Relaxed structures from a DFT study of an adlayer of NH3 on Mo(321)

They can include metastable forms and reference structures, such as a clean host or a free molecule. Learned potentials proposed many of the starting structures, and made any amorphous part.

A slab (H30Mo66N10), relaxed in rev-vdW-DF2 with the first 30 atoms held:
106
Lattice="9.9571 0 0 -1.9914 11.1768 0 0 0 25" pbc="T T F"
Mo 0 0 6
Mo 7.966 1.863 6
Mo 5.974 3.726 6
Mo 3.983 5.588 6
Mo 1.991 7.451 6
Mo 0 9.314 6
Mo 2.987 0.532 6.841
Mo 0.996 2.395 6.841
Mo 8.961 4.258 6.841
Mo 6.97 6.121 6.841
Mo 4.978 7.983 6.841
Mo 2.987 9.846 6.841
Mo 5.974 1.065 7.683
Mo 3.983 2.927 7.683
Mo 1.991 4.79 7.683
Mo 0 6.653 7.683
Mo 7.966 8.516 7.683
Mo 5.974 10.379 7.683
Mo 8.961 1.597 8.525
Mo 6.97 3.46 8.525
Mo 4.978 5.322 8.525
Mo 2.987 7.185 8.525
Mo 0.996 9.048 8.525
Mo -0.996 10.911 8.525
Mo 3.983 0.266 9.366
Mo 1.991 2.129 9.366
Mo 0 3.992 9.366
Mo 7.966 5.854 9.366
Mo 5.974 7.717 9.366
Mo 3.983 9.58 9.366
Mo 6.992 0.798 10.222
Mo 5 2.655 10.215
Mo 3.011 4.517 10.209
Mo 1.012 6.384 10.207
Mo -0.978 8.247 10.212
Mo 6.984 10.111 10.217
Mo 2.031 8.761 11.049
Mo 0.04 1.303 11.057
Mo 8.006 3.184 11.068
Mo 6.021 5.026 11.064
Mo 4.027 6.894 11.05
Mo 0.031 10.635 11.073
Mo 5.008 0 11.897
Mo 3.007 1.847 11.89
Mo 1.022 3.696 11.871
Mo -0.953 5.591 11.894
Mo 6.992 7.426 11.867
Mo 4.99 9.319 11.902
Mo 2.014 6.087 12.736
Mo 7.977 0.515 12.76
Mo 5.999 2.348 12.761
Mo 4.011 4.218 12.752
Mo 0.004 7.974 12.763
Mo 7.967 9.797 12.763
Mo 2.971 8.527 13.437
Mo 8.988 2.966 13.461
Mo 4.956 6.691 13.459
Mo 1.003 10.385 13.457
Mo 0.973 1.107 13.554
Mo 6.98 4.803 13.556
Mo 3.975 1.501 14.292
Mo 2.038 3.464 14.28
Mo 0.106 5.334 14.264
Mo 7.973 7.136 14.284
Mo 6.004 8.952 14.268
Mo 3.929 10.922 14.382
H 9.44 0.002 15.43
H 7.26 1.802 15.391
H 5.635 3.599 15.519
N 0.397 0.401 15.703
N 6.245 4.41 15.726
H 3.237 5.345 15.748
H 1.812 6.849 15.84
H 0.399 7.638 15.835
H 5.654 5.193 16.033
H -0.987 10.815 16.033
N 6.952 1.129 16.134
N 0.81 6.714 16.06
H 2.117 9.776 16.148
N 2.877 4.487 16.221
H 0.292 1.138 16.411
H 6.95 4.185 16.438
H 3.431 8.821 16.358
N 3.123 9.809 16.388
N 3.435 1.446 16.607
H -0.556 3.749 16.616
N 7.86 6.843 16.61
N 6.029 9.322 16.583
H 7.793 0.923 16.694
H 3.692 4.043 16.66
H 3.157 0.467 16.759
H 6.296 1.617 16.757
H 2.591 2.013 16.774
H 5.459 10.14 16.824
H 8.258 5.936 16.926
H 6.867 6.832 16.875
H 2.235 4.764 16.972
H 6.967 9.469 16.973
H 0.707 6.533 17.069
H 5.608 8.512 17.056
H 8.311 7.58 17.166
H 4.117 1.682 17.345
H 3.22 10.157 17.357
N 9.01 4.041 17.536
H 8.514 3.223 17.913
H -0.145 4.186 18.163

A slab (H33Mo66N11), relaxed in rev-vdW-DF2 with the first 30 atoms held:
110
Lattice="9.9571 0 0 -1.9914 11.1768 0 0 0 25" pbc="T T F"
Mo 0 0 6
Mo 7.966 1.863 6
Mo 5.974 3.726 6
Mo 3.983 5.588 6
Mo 1.991 7.451 6
Mo 0 9.314 6
Mo 2.987 0.532 6.841
Mo 0.996 2.395 6.841
Mo 8.961 4.258 6.841
Mo 6.97 6.121 6.841
Mo 4.978 7.983 6.841
Mo 2.987 9.846 6.841
Mo 5.974 1.065 7.683
Mo 3.983 2.927 7.683
Mo 1.991 4.79 7.683
Mo 0 6.653 7.683
Mo 7.966 8.516 7.683
Mo 5.974 10.379 7.683
Mo 8.961 1.597 8.525
Mo 6.97 3.46 8.525
Mo 4.978 5.322 8.525
Mo 2.987 7.185 8.525
Mo 0.996 9.048 8.525
Mo -0.996 10.911 8.525
Mo 3.983 0.266 9.366
Mo 1.991 2.129 9.366
Mo 0 3.992 9.366
Mo 7.966 5.854 9.366
Mo 5.974 7.717 9.366
Mo 3.983 9.58 9.366
Mo 6.987 0.799 10.215
Mo 4.999 2.654 10.214
Mo 3.01 4.519 10.209
Mo 1.013 6.386 10.209
Mo -0.975 8.244 10.211
Mo 6.991 10.109 10.214
Mo 0.04 1.306 11.057
Mo 8.003 3.188 11.069
Mo 6.017 5.026 11.065
Mo 4.028 6.893 11.051
Mo 2.03 8.774 11.069
Mo 0.044 10.617 11.069
Mo 3.007 1.834 11.873
Mo 1.021 3.707 11.876
Mo -0.958 5.577 11.889
Mo 6.992 7.417 11.87
Mo 5.001 9.318 11.898
Mo 3.02 11.174 11.901
Mo 2.014 6.093 12.74
Mo 7.987 0.522 12.753
Mo 5.989 2.361 12.761
Mo 3.992 4.218 12.752
Mo 0.007 7.964 12.762
Mo 7.984 9.806 12.752
Mo 2.994 8.533 13.446
Mo 0.969 1.114 13.454
Mo 8.979 2.971 13.494
Mo 4.947 6.699 13.453
Mo 6.957 4.781 13.573
Mo 1.005 10.378 13.564
Mo 6.05 9.001 14.25
Mo 3.99 1.536 14.283
Mo 2.036 3.418 14.284
Mo 0.089 5.308 14.262
Mo 7.974 7.119 14.264
Mo 4.021 10.929 14.356
H -0.639 9.528 15.405
H 5.364 3.883 15.516
H 6.586 2.094 15.595
N 6.062 4.616 15.726
H 0.384 7.508 15.697
H 7.987 1.319 15.788
N 0.133 10.109 15.789
H 7.16 10.797 15.765
H 1.844 6.829 15.918
N 6.975 1.221 15.99
H 3.11 5.191 15.977
H 5.546 5.477 15.967
N 0.837 6.662 16.085
H -0.257 10.999 16.121
N 2.648 4.336 16.334
H 4.077 8.79 16.27
H 2.58 9.435 16.321
N 6.714 10.005 16.271
N 3.572 9.688 16.415
H 6.693 4.358 16.498
N 3.922 1.457 16.621
N 7.752 7.029 16.602
H 0.571 9.622 16.585
H 0.651 1.883 16.7
H 9.02 3.95 16.692
H 4.283 0.521 16.834
H 6.769 7.276 16.791
H 7.447 9.554 16.827
H 3.334 3.84 16.911
H 1.873 4.616 16.944
H 6.016 10.382 16.92
H 6.832 1.202 17.014
H 2.966 1.521 17.033
H 7.913 6.069 16.96
H 4.532 2.109 17.131
H 0.659 6.605 17.099
H 8.338 7.65 17.175
H 3.738 9.996 17.39
N 1.064 1.609 17.613
N 8.588 4.206 17.604
H 0.499 0.829 17.971
H 8.271 3.326 18.031
H -0.616 4.556 18.209
H 0.898 2.392 18.256

A slab (H33Mo66N11), relaxed in rev-vdW-DF2 with the first 30 atoms held:
110
Lattice="9.9571 0 0 -1.9914 11.1768 0 0 0 25" pbc="T T F"
Mo 0 0 6
Mo 7.966 1.863 6
Mo 5.974 3.726 6
Mo 3.983 5.588 6
Mo 1.991 7.451 6
Mo 0 9.314 6
Mo 2.987 0.532 6.841
Mo 0.996 2.395 6.841
Mo 8.961 4.258 6.841
Mo 6.97 6.121 6.841
Mo 4.978 7.983 6.841
Mo 2.987 9.846 6.841
Mo 5.974 1.065 7.683
Mo 3.983 2.927 7.683
Mo 1.991 4.79 7.683
Mo 0 6.653 7.683
Mo 7.966 8.516 7.683
Mo 5.974 10.379 7.683
Mo 8.961 1.597 8.525
Mo 6.97 3.46 8.525
Mo 4.978 5.322 8.525
Mo 2.987 7.185 8.525
Mo 0.996 9.048 8.525
Mo -0.996 10.911 8.525
Mo 3.983 0.266 9.366
Mo 1.991 2.129 9.366
Mo 0 3.992 9.366
Mo 7.966 5.854 9.366
Mo 5.974 7.717 9.366
Mo 3.983 9.58 9.366
Mo 6.991 0.792 10.211
Mo 4.996 2.655 10.21
Mo 3.01 4.523 10.213
Mo 1.022 6.387 10.211
Mo -0.973 8.253 10.212
Mo 6.99 10.108 10.208
Mo 8.009 3.169 11.046
Mo 0.043 1.3 11.056
Mo 6.01 5.045 11.061
Mo 4.025 6.912 11.068
Mo 2.027 8.768 11.07
Mo 0.045 10.634 11.073
Mo 3.022 1.843 11.885
Mo 1.024 3.707 11.874
Mo -0.955 5.587 11.871
Mo 7.001 7.437 11.887
Mo 5.014 9.296 11.879
Mo 3.018 11.149 11.891
Mo 4 4.232 12.747
Mo 0.03 7.947 12.745
Mo 7.979 0.499 12.752
Mo 6.003 2.36 12.759
Mo 2.016 6.079 12.765
Mo 7.98 9.801 12.758
Mo 8.93 2.997 13.44
Mo 7.001 4.791 13.443
Mo 0.967 1.086 13.525
Mo 4.999 6.705 13.536
Mo 3.022 8.551 13.533
Mo 0.963 10.439 13.554
Mo 4.076 1.576 14.266
Mo 2.009 3.416 14.272
Mo 0.088 5.271 14.307
Mo 7.992 7.106 14.272
Mo 6.088 9.026 14.302
Mo 4.039 10.857 14.275
H 9.132 0.399 15.417
H 3.615 5.35 15.438
H -0.893 9.989 15.364
H 1.992 7.199 15.531
N 0.003 0.964 15.684
H 5.246 5.101 15.729
N 4.506 5.816 15.72
N 2.55 8.05 15.724
H 0.046 8.714 15.722
N 0.071 9.746 15.655
H 9.611 1.907 15.896
H 5.857 2.648 15.935
H 1.983 8.728 16.235
N 4.883 2.525 16.275
H 3.376 7.817 16.283
H 4.509 3.471 16.399
H 0.467 0.577 16.524
H 7.588 5.606 16.467
N 7.489 6.631 16.55
N 1.899 3.086 16.641
N 0.355 5.672 16.607
N 6.434 9.434 16.62
H 0.295 10.179 16.567
N 3.704 10.851 16.606
H 2.233 2.114 16.723
H 4.431 6.24 16.663
H 6.494 6.815 16.717
H 8.117 3.317 16.846
H 7.419 9.222 16.838
H 2.712 11.094 16.759
H 1.344 5.588 16.867
H 0.061 6.609 16.911
H 6.278 10.408 16.917
H 3.857 9.933 17.046
H 6.263 0.347 17.142
H 0.959 3.129 17.061
H 4.904 2.087 17.204
H 2.509 3.652 17.246
H -0.166 4.969 17.163
H 5.865 8.851 17.253
H 8.001 6.945 17.387
N 8.563 3.386 17.778
H 8.64 2.425 18.138
H 7.89 3.86 18.393

A slab (H33Mo66N11), relaxed in rev-vdW-DF2 with the first 30 atoms held:
110
Lattice="9.9571 0 0 -1.9914 11.1768 0 0 0 25" pbc="T T F"
Mo 0 0 6
Mo 7.966 1.863 6
Mo 5.974 3.726 6
Mo 3.983 5.588 6
Mo 1.991 7.451 6
Mo 0 9.314 6
Mo 2.987 0.532 6.841
Mo 0.996 2.395 6.841
Mo 8.961 4.258 6.841
Mo 6.97 6.121 6.841
Mo 4.978 7.983 6.841
Mo 2.987 9.846 6.841
Mo 5.974 1.065 7.683
Mo 3.983 2.927 7.683
Mo 1.991 4.79 7.683
Mo 0 6.653 7.683
Mo 7.966 8.516 7.683
Mo 5.974 10.379 7.683
Mo 8.961 1.597 8.525
Mo 6.97 3.46 8.525
Mo 4.978 5.322 8.525
Mo 2.987 7.185 8.525
Mo 0.996 9.048 8.525
Mo -0.996 10.911 8.525
Mo 3.983 0.266 9.366
Mo 1.991 2.129 9.366
Mo 0 3.992 9.366
Mo 7.966 5.854 9.366
Mo 5.974 7.717 9.366
Mo 3.983 9.58 9.366
Mo 6.995 0.798 10.214
Mo 5.005 2.663 10.209
Mo 3.01 4.532 10.208
Mo 1.015 6.385 10.209
Mo -0.976 8.238 10.214
Mo 6.986 10.104 10.209
Mo 0.039 10.617 11.047
Mo 0.037 1.32 11.062
Mo 8.006 3.181 11.064
Mo 6.013 5.043 11.078
Mo 4.026 6.912 11.072
Mo 2.033 8.757 11.057
Mo 3.035 1.846 11.859
Mo 1.03 3.714 11.89
Mo -0.957 5.556 11.888
Mo 6.999 7.412 11.892
Mo 5.013 9.296 11.893
Mo 3.017 11.162 11.866
Mo 4.016 4.231 12.733
Mo 7.996 9.812 12.743
Mo 7.978 0.514 12.764
Mo 5.998 2.354 12.764
Mo 2 6.102 12.762
Mo 0.004 7.938 12.764
Mo 0.963 10.45 13.44
Mo 1.01 1.062 13.451
Mo 6.989 4.803 13.545
Mo 2.951 8.566 13.532
Mo 8.997 2.937 13.568
Mo 4.93 6.711 13.554
Mo 2.03 3.426 14.185
Mo 4.036 1.537 14.304
Mo 0.136 5.28 14.321
Mo 8.028 7.108 14.276
Mo 6.071 9.021 14.251
Mo 4.009 10.899 14.279
H 5.351 3.914 15.372
H 3.05 6.48 15.402
H 1.166 7.944 15.549
H 7.688 1.991 15.722
N 6.224 4.37 15.708
N 3.999 6.195 15.692
N 1.995 8.541 15.727
H 6.936 11.101 15.72
N 8.584 2.499 15.79
H 3.884 5.192 15.915
H 1.64 9.49 15.92
H 8.088 9.965 15.891
N 7.082 10.137 16.059
H 5.989 5.218 16.228
H 9.28 1.962 16.341
H 8.457 3.39 16.282
H 6.693 3.722 16.348
H 4.281 6.717 16.538
H 1.347 1.049 16.623
N 4.065 1.929 16.607
N 7.829 7.28 16.602
H 2.505 8.211 16.564
N 4.103 10.737 16.62
N 0.49 5.439 16.681
H 3.416 2.711 16.785
H 1.396 4.947 16.765
H 4.541 9.813 16.76
H 6.908 7.656 16.876
H 4.98 2.198 16.989
H 7.923 6.355 17.039
H 8.549 7.882 17.031
H 6.719 0.249 17.059
H 3.739 1.114 17.144
H 0.609 6.374 17.104
H 6.893 10.098 17.07
H 3.226 10.737 17.17
H -0.164 4.925 17.289
N 0.802 1.303 17.467
H 1.304 2.068 17.932
H 0.803 0.498 18.105
H 0.718 10.093 18.15
N 1.607 10.42 18.55
H 2.047 9.589 18.968
H 1.362 11.035 19.335

A slab (H33Mo66N11), relaxed in rev-vdW-DF2 with the first 30 atoms held:
110
Lattice="9.9571 0 0 -1.9914 11.1768 0 0 0 25" pbc="T T F"
Mo 0 0 6
Mo 7.966 1.863 6
Mo 5.974 3.726 6
Mo 3.983 5.588 6
Mo 1.991 7.451 6
Mo 0 9.314 6
Mo 2.987 0.532 6.841
Mo 0.996 2.395 6.841
Mo 8.961 4.258 6.841
Mo 6.97 6.121 6.841
Mo 4.978 7.983 6.841
Mo 2.987 9.846 6.841
Mo 5.974 1.065 7.683
Mo 3.983 2.927 7.683
Mo 1.991 4.79 7.683
Mo 0 6.653 7.683
Mo 7.966 8.516 7.683
Mo 5.974 10.379 7.683
Mo 8.961 1.597 8.525
Mo 6.97 3.46 8.525
Mo 4.978 5.322 8.525
Mo 2.987 7.185 8.525
Mo 0.996 9.048 8.525
Mo -0.996 10.911 8.525
Mo 3.983 0.266 9.366
Mo 1.991 2.129 9.366
Mo 0 3.992 9.366
Mo 7.966 5.854 9.366
Mo 5.974 7.717 9.366
Mo 3.983 9.58 9.366
Mo 6.991 0.792 10.212
Mo 4.997 2.655 10.21
Mo 3.011 4.524 10.213
Mo 1.022 6.388 10.21
Mo -0.974 8.252 10.213
Mo 6.99 10.108 10.21
Mo 8.009 3.169 11.045
Mo 0.043 1.299 11.056
Mo 6.012 5.045 11.062
Mo 4.025 6.913 11.069
Mo 2.026 8.768 11.071
Mo 0.044 10.632 11.073
Mo 3.021 1.843 11.882
Mo 1.026 3.708 11.871
Mo -0.953 5.585 11.871
Mo 7.001 7.437 11.886
Mo 5.013 9.297 11.882
Mo 3.017 11.149 11.892
Mo 4.006 4.235 12.747
Mo 0.024 7.943 12.746
Mo 7.978 0.499 12.752
Mo 6.006 2.361 12.761
Mo 2.016 6.077 12.764
Mo 7.979 9.802 12.758
Mo 8.937 2.995 13.439
Mo 7.009 4.798 13.447
Mo 0.97 1.087 13.524
Mo 5.005 6.706 13.537
Mo 3.015 8.548 13.535
Mo 0.959 10.438 13.555
Mo 4.073 1.576 14.261
Mo 2.017 3.424 14.266
Mo 0.089 5.267 14.312
Mo 7.995 7.09 14.28
Mo 6.079 9.029 14.297
Mo 4.023 10.857 14.275
H 9.159 0.388 15.401
H -0.9 9.949 15.374
H 3.721 5.282 15.46
H 2.089 7.085 15.523
N 0.075 9.724 15.643
N 0.014 0.969 15.681
H 5.369 5.138 15.748
N 4.581 5.802 15.747
N 2.573 7.979 15.723
H 0.079 8.69 15.677
H 9.591 1.9 15.905
H 5.87 2.51 15.996
N 4.874 2.492 16.279
H 4.58 3.472 16.348
H 3.428 7.803 16.259
H 1.96 8.59 16.268
H 0.481 0.583 16.52
H 7.91 3.557 16.54
N 1.937 3.07 16.628
N 0.324 5.688 16.611
N 7.555 6.827 16.584
N 6.358 9.544 16.606
H 0.304 10.137 16.563
N 3.598 10.813 16.61
H 2.263 2.092 16.701
H 4.475 6.212 16.692
H 6.545 6.978 16.68
H 2.591 11.04 16.674
H 6.09 10.517 16.804
H 1.278 5.493 16.933
H 7.733 5.849 16.853
H 0.131 6.662 16.874
H 7.346 9.462 16.89
H 0.996 3.107 17.041
H 3.722 9.888 17.047
H -0.328 5.083 17.148
H 6.091 0.304 17.213
H 4.791 2.079 17.216
H 2.546 3.628 17.243
H 8.017 7.414 17.293
H 5.816 8.961 17.265
N 8.067 3.757 17.548
H 8.471 2.907 17.961
H 7.142 3.864 17.986

A slab (H33Mo66N11), relaxed in rev-vdW-DF2 with the first 30 atoms held:
110
Lattice="9.9571 0 0 -1.9914 11.1768 0 0 0 25" pbc="T T F"
Mo 0 0 6
Mo 7.966 1.863 6
Mo 5.974 3.726 6
Mo 3.983 5.588 6
Mo 1.991 7.451 6
Mo 0 9.314 6
Mo 2.987 0.532 6.841
Mo 0.996 2.395 6.841
Mo 8.961 4.258 6.841
Mo 6.97 6.121 6.841
Mo 4.978 7.983 6.841
Mo 2.987 9.846 6.841
Mo 5.974 1.065 7.683
Mo 3.983 2.927 7.683
Mo 1.991 4.79 7.683
Mo 0 6.653 7.683
Mo 7.966 8.516 7.683
Mo 5.974 10.379 7.683
Mo 8.961 1.597 8.525
Mo 6.97 3.46 8.525
Mo 4.978 5.322 8.525
Mo 2.987 7.185 8.525
Mo 0.996 9.048 8.525
Mo -0.996 10.911 8.525
Mo 3.983 0.266 9.366
Mo 1.991 2.129 9.366
Mo 0 3.992 9.366
Mo 7.966 5.854 9.366
Mo 5.974 7.717 9.366
Mo 3.983 9.58 9.366
Mo 6.992 0.8 10.208
Mo 4.997 2.657 10.212
Mo 2.999 4.512 10.215
Mo 1.016 6.378 10.215
Mo -0.974 8.247 10.213
Mo 7 10.117 10.211
Mo 0.043 1.328 11.068
Mo 8.012 3.17 11.061
Mo 6.013 5.029 11.057
Mo 4.021 6.884 11.053
Mo 2.025 8.767 11.06
Mo 0.036 10.632 11.079
Mo 3.017 1.83 11.896
Mo 1.033 3.713 11.895
Mo -0.965 5.564 11.877
Mo 7 7.436 11.879
Mo 5.015 9.292 11.877
Mo 3.023 11.173 11.884
Mo 8.011 0.508 12.743
Mo 0.008 7.936 12.747
Mo 8.002 9.836 12.744
Mo 5.99 2.359 12.77
Mo 4.001 4.216 12.774
Mo 1.996 6.101 12.788
Mo 3 8.514 13.443
Mo 8.945 2.969 13.545
Mo 6.93 4.857 13.454
Mo 4.951 6.653 13.47
Mo 1.014 1.118 13.554
Mo 1.011 10.399 13.554
Mo 5.927 9.061 14.201
Mo 4.041 10.847 14.225
Mo 4.108 1.5 14.324
Mo 2.119 3.462 14.288
Mo -0.009 5.287 14.292
Mo 7.957 7.14 14.275
H 7.102 2.811 15.533
H 0.635 8.601 15.546
N 0.39 9.596 15.647
H 7.892 1.384 15.693
N 8.043 2.411 15.677
H -0.638 9.637 15.665
N 0.533 0.789 15.803
H 2.157 7.201 15.798
H 9.696 0.122 15.86
H 3.893 4.459 15.894
H 0.251 1.689 16.201
N 2.932 4.367 16.275
H 1.313 0.439 16.364
H 3.584 7.646 16.382
H 6.342 4.824 16.536
H 2.665 5.332 16.531
H 0.821 9.992 16.494
N 4.267 1.606 16.638
H 8.417 2.728 16.583
N -0.127 5.232 16.616
N 7.701 7.573 16.555
N 2.647 7.345 16.71
H 6.936 8.254 16.687
H 4.816 2.442 16.879
H 0.363 4.372 16.892
H 8.867 5.179 16.985
H 7.428 6.7 17.041
H 8.528 7.958 17.028
H 4.406 10.159 17.01
H 4.78 0.798 17.056
H 3.368 1.686 17.133
H 2.987 3.83 17.148
H 0.36 6.009 17.081
H 2.229 8.18 17.136
N 6.683 4.863 17.512
H 6.806 3.898 17.835
N 3.98 10.583 17.859
H 5.931 5.28 18.091
H 4.754 11.035 18.362
H 3.737 6.558 18.466
H 3.661 9.81 18.453
N 4.481 6.366 19.151
H 4.911 7.268 19.375
H 4.029 6.038 20.009

A slab (H33Mo66N11), relaxed in rev-vdW-DF2 with the first 30 atoms held:
110
Lattice="9.9571 0 0 -1.9914 11.1768 0 0 0 25" pbc="T T F"
Mo 0 0 6
Mo 7.966 1.863 6
Mo 5.974 3.726 6
Mo 3.983 5.588 6
Mo 1.991 7.451 6
Mo 0 9.314 6
Mo 2.987 0.532 6.841
Mo 0.996 2.395 6.841
Mo 8.961 4.258 6.841
Mo 6.97 6.121 6.841
Mo 4.978 7.983 6.841
Mo 2.987 9.846 6.841
Mo 5.974 1.065 7.683
Mo 3.983 2.927 7.683
Mo 1.991 4.79 7.683
Mo 0 6.653 7.683
Mo 7.966 8.516 7.683
Mo 5.974 10.379 7.683
Mo 8.961 1.597 8.525
Mo 6.97 3.46 8.525
Mo 4.978 5.322 8.525
Mo 2.987 7.185 8.525
Mo 0.996 9.048 8.525
Mo -0.996 10.911 8.525
Mo 3.983 0.266 9.366
Mo 1.991 2.129 9.366
Mo 0 3.992 9.366
Mo 7.966 5.854 9.366
Mo 5.974 7.717 9.366
Mo 3.983 9.58 9.366
Mo 6.998 0.796 10.206
Mo 5.007 2.662 10.201
Mo 3.008 4.526 10.205
Mo 1.017 6.382 10.211
Mo -0.98 8.241 10.218
Mo 6.996 10.102 10.21
Mo 0.041 1.312 11.066
Mo 8.011 3.194 11.071
Mo 6.02 5.057 11.064
Mo 4.025 6.914 11.071
Mo 2.026 8.761 11.06
Mo 0.035 10.62 11.07
Mo 3.027 1.821 11.881
Mo 1.04 3.707 11.889
Mo -0.946 5.56 11.889
Mo 7.006 7.428 11.899
Mo 5.019 9.274 11.895
Mo 3.022 11.147 11.883
Mo 7.993 0.516 12.702
Mo 6.013 2.398 12.728
Mo 4.035 4.249 12.717
Mo 2.014 6.106 12.768
Mo 0.008 7.935 12.754
Mo 7.967 9.819 12.775
Mo 1.021 1.059 13.54
Mo 2.987 8.528 13.535
Mo 0.96 10.384 13.541
Mo 8.972 2.97 13.552
Mo 7.003 4.831 13.557
Mo 4.962 6.701 13.56
Mo 4.042 1.621 14.222
Mo 2.111 3.445 14.193
Mo 3.968 10.973 14.161
Mo 0.151 5.248 14.336
Mo 8.027 7.126 14.274
Mo 6.002 9.067 14.283
H 3.074 6.1 15.445
H 8.593 1.05 15.453
H 7.229 1.945 15.519
H -0.859 9.789 15.476
N 8.261 2.017 15.593
H 4.114 4.868 15.582
N 4.074 5.904 15.638
H 0.26 8.595 15.582
N 0.15 9.621 15.631
H 5.866 3.562 15.755
N 6.541 4.353 15.78
N 2.788 8.524 15.891
N 0.984 1.076 15.976
H 1.991 0.965 16.178
H 2.578 9.486 16.192
H 0.749 2.039 16.256
H 7.377 4.061 16.293
H 6.11 5.123 16.295
H 2.086 7.889 16.3
H 3.707 8.278 16.273
H 8.532 2.338 16.539
H 0.457 9.987 16.545
H 0.452 0.427 16.584
H 4.305 6.205 16.603
N 7.749 7.194 16.611
N 5.875 9.715 16.579
N 0.36 5.316 16.668
H 6.731 7.241 16.755
H 6.799 10.136 16.759
H 5.286 0.818 16.949
H 5.171 10.421 16.901
H 1.189 4.799 17.041
H 0.428 6.279 17.033
H 3.068 3.215 17.085
H -0.445 4.881 17.146
H 8.083 6.382 17.146
H 8.159 8.025 17.057
H 5.791 8.951 17.267
N 5.808 0.439 17.766
N 2.616 3.677 17.898
H 6.23 1.246 18.242
H 5.105 0.056 18.41
H 3.35 4.215 18.374
H 2.342 2.927 18.542

A slab (H36Mo66N12), relaxed in rev-vdW-DF2 with the first 30 atoms held:
114
Lattice="9.9571 0 0 -1.9914 11.1768 0 0 0 25" pbc="T T F"
Mo 0 0 6
Mo 7.966 1.863 6
Mo 5.974 3.726 6
Mo 3.983 5.588 6
Mo 1.991 7.451 6
Mo 0 9.314 6
Mo 2.987 0.532 6.841
Mo 0.996 2.395 6.841
Mo 8.961 4.258 6.841
Mo 6.97 6.121 6.841
Mo 4.978 7.983 6.841
Mo 2.987 9.846 6.841
Mo 5.974 1.065 7.683
Mo 3.983 2.927 7.683
Mo 1.991 4.79 7.683
Mo 0 6.653 7.683
Mo 7.966 8.516 7.683
Mo 5.974 10.379 7.683
Mo 8.961 1.597 8.525
Mo 6.97 3.46 8.525
Mo 4.978 5.322 8.525
Mo 2.987 7.185 8.525
Mo 0.996 9.048 8.525
Mo -0.996 10.911 8.525
Mo 3.983 0.266 9.366
Mo 1.991 2.129 9.366
Mo 0 3.992 9.366
Mo 7.966 5.854 9.366
Mo 5.974 7.717 9.366
Mo 3.983 9.58 9.366
Mo 6.991 0.795 10.209
Mo 5.004 2.654 10.206
Mo 3.008 4.521 10.21
Mo 1.021 6.38 10.206
Mo -0.974 8.246 10.21
Mo 6.996 10.106 10.206
Mo 0.044 1.317 11.058
Mo 8.01 3.185 11.069
Mo 6.018 5.042 11.059
Mo 4.027 6.91 11.069
Mo 2.035 8.768 11.058
Mo 0.045 10.636 11.069
Mo 3.028 1.838 11.889
Mo 1.031 3.704 11.889
Mo -0.954 5.564 11.889
Mo 7.005 7.429 11.889
Mo 5.02 9.29 11.888
Mo 3.022 11.155 11.889
Mo 7.993 0.5 12.712
Mo 4.009 4.225 12.712
Mo 0.027 7.951 12.711
Mo 5.995 2.363 12.75
Mo 2.012 6.089 12.751
Mo 7.987 9.815 12.751
Mo 1.035 1.1 13.527
Mo 8.959 2.964 13.533
Mo 7.008 4.826 13.527
Mo 4.975 6.69 13.533
Mo 3.026 8.552 13.527
Mo 0.993 10.415 13.533
Mo 4.088 1.595 14.295
Mo 2.029 3.422 14.266
Mo 0.105 5.321 14.295
Mo 8.002 7.147 14.266
Mo 6.08 9.046 14.294
Mo 4.022 10.874 14.266
H 8.395 0.963 15.351
H 7.116 1.938 15.376
H 4.397 4.696 15.354
H 3.126 5.679 15.37
H 0.424 8.416 15.351
H -0.854 9.393 15.372
N 8.138 1.94 15.578
H 6.094 3.477 15.578
N 4.147 5.675 15.575
H 2.121 7.22 15.614
N 0.168 9.393 15.576
H -1.858 10.936 15.608
N 0.702 0.607 15.768
N 6.661 4.322 15.763
N 2.691 8.067 15.768
H 1.604 0.349 16.182
H 7.557 4.056 16.186
H 3.591 7.809 16.187
H 0.204 1.226 16.412
H 6.155 4.931 16.41
H 2.194 8.692 16.407
H 8.312 2.148 16.582
N 4.295 2.225 16.643
N 1.561 3.295 16.618
H 0.534 3.406 16.564
H 4.319 5.886 16.579
N 0.311 5.951 16.643
N 7.528 7.003 16.614
H 6.501 7.111 16.557
H 0.34 9.602 16.58
N 6.293 9.667 16.641
N 3.562 10.751 16.62
H 2.535 10.863 16.57
H 3.953 3.185 16.782
H -0.03 6.912 16.784
H 5.96 10.628 16.792
H 5.251 2.218 17.03
H 1.266 5.941 17.033
H 7.25 9.646 17.025
H 1.743 2.401 17.096
H 7.711 6.101 17.077
H 3.744 9.858 17.101
H 5.908 0.3 17.258
H 3.737 1.632 17.278
H 1.911 4.02 17.259
H -0.25 5.357 17.275
H 7.874 7.718 17.269
H 5.731 9.072 17.272
